Relaxed crystal structures

K3YbV2O8 (P-3m1), relaxed in r2SCAN:
{"group": "P-3m1", "cell": {"a": 5.884, "c": 7.486}, "sites": [["K", "1a", 0, 0, 0], ["K", "2d", "1/3", "2/3", 0.3182], ["Yb", "1b", 0, 0, 0.5], ["V", "2d", "1/3", "2/3", 0.7575], ["O", "2d", "1/3", "2/3", 0.9772], ["O", "6i", 0.1741, 0.8259, 0.6755]]}

KYbO2 (R-3m), relaxed in r2SCAN:
{"group": "R-3m", "cell": {"a": 3.398, "c": 18.444}, "sites": [["K", "3a", 0, 0, 0], ["Yb", "3b", 0, 0, 0.5], ["O", "6c", 0, 0, 0.2279]]}

YbVO4 (I41/a), relaxed in r2SCAN:
{"group": "I4_1/a", "origin": 2, "cell": {"a": 4.985, "c": 11}, "sites": [["V", "4a", 0, 0.25, 0.125], ["Yb", "4b", 0, 0.25, 0.625], ["O", "16f", 0.1499, 0.9957, 0.2067]]}

YbVO4 (Cmcm), relaxed in r2SCAN:
{"group": "Cmcm", "cell": {"a": 5.756, "b": 8.609, "c": 6.975}, "sites": [["Yb", "4a", 0, 0, 0], ["V", "4c", 0, 0.3638, 0.25], ["O", "8g", 0.2571, 0.4753, 0.25], ["O", "8f", 0, 0.2536, 0.054]]}

KYbV2O7 (C2), relaxed in r2SCAN:
{"group": "C2", "cell": {"a": 7.582, "b": 9.201, "c": 4.943, "beta": 101.31}, "sites": [["Yb", "2a", 0, 0.31, 0], ["K", "2a", 0, 0.7086, 0], ["V", "4c", 0.2055, -0.019, 0.4224], ["O", "2b", 0, 0.9103, 0.5], ["O", "4c", 0.36, 0.9865, 0.7166], ["O", "4c", 0.1669, 0.1448, 0.2638], ["O", "4c", 0.2782, 0.8615, 0.2102]]}

Yb2O3 (C2/m), relaxed in r2SCAN:
{"group": "C2/m", "cell": {"a": 13.627, "b": 3.435, "c": 8.443, "beta": 99.92}, "sites": [["Yb", "4i", 0.6363, 0, 0.4877], ["Yb", "4i", 0.6886, 0, 0.1358], ["Yb", "4i", 0.967, 0, 0.1873], ["O", "4i", 0.1277, 0, 0.2834], ["O", "4i", 0.8255, 0, 0.0305], ["O", "4i", 0.793, 0, 0.3751], ["O", "4i", 0.4709, 0, 0.3431], ["O", "2b", 0, 0.5, 0]]}

Yb2O3 (R-3c), relaxed in r2SCAN:
{"group": "R-3c", "cell": {"a": 5.681, "c": 14.769}, "sites": [["Yb", "12c", 0, 0, 0.3581], ["O", "18e", 0.2944, 0, 0.25]]}

KYbO2 (I-42d), relaxed in r2SCAN:
{"group": "I-42d", "cell": {"a": 5.975, "c": 8.765}, "sites": [["Yb", "4a", 0, 0, 0], ["K", "4b", 0, 0, 0.5], ["O", "8d", 0.1641, 0.25, 0.125]]}

YbVO4 (F-43m), relaxed in LDA:
{"group": "F-43m", "cell": {"a": 8.679}, "sites": [["Yb", "4a", 0, 0, 0], ["V", "4c", 0.25, 0.25, 0.25], ["O", "16e", 0.1373, 0.1373, 0.1373]]}

KYbO2 (P63/mmc), relaxed in LDA:
{"group": "P6_3/mmc", "cell": {"a": 3.332, "c": 12.059}, "sites": [["Yb", "2a", 0, 0, 0], ["K", "2d", "1/3", "2/3", 0.75], ["O", "4f", "1/3", "2/3", 0.0938]]}
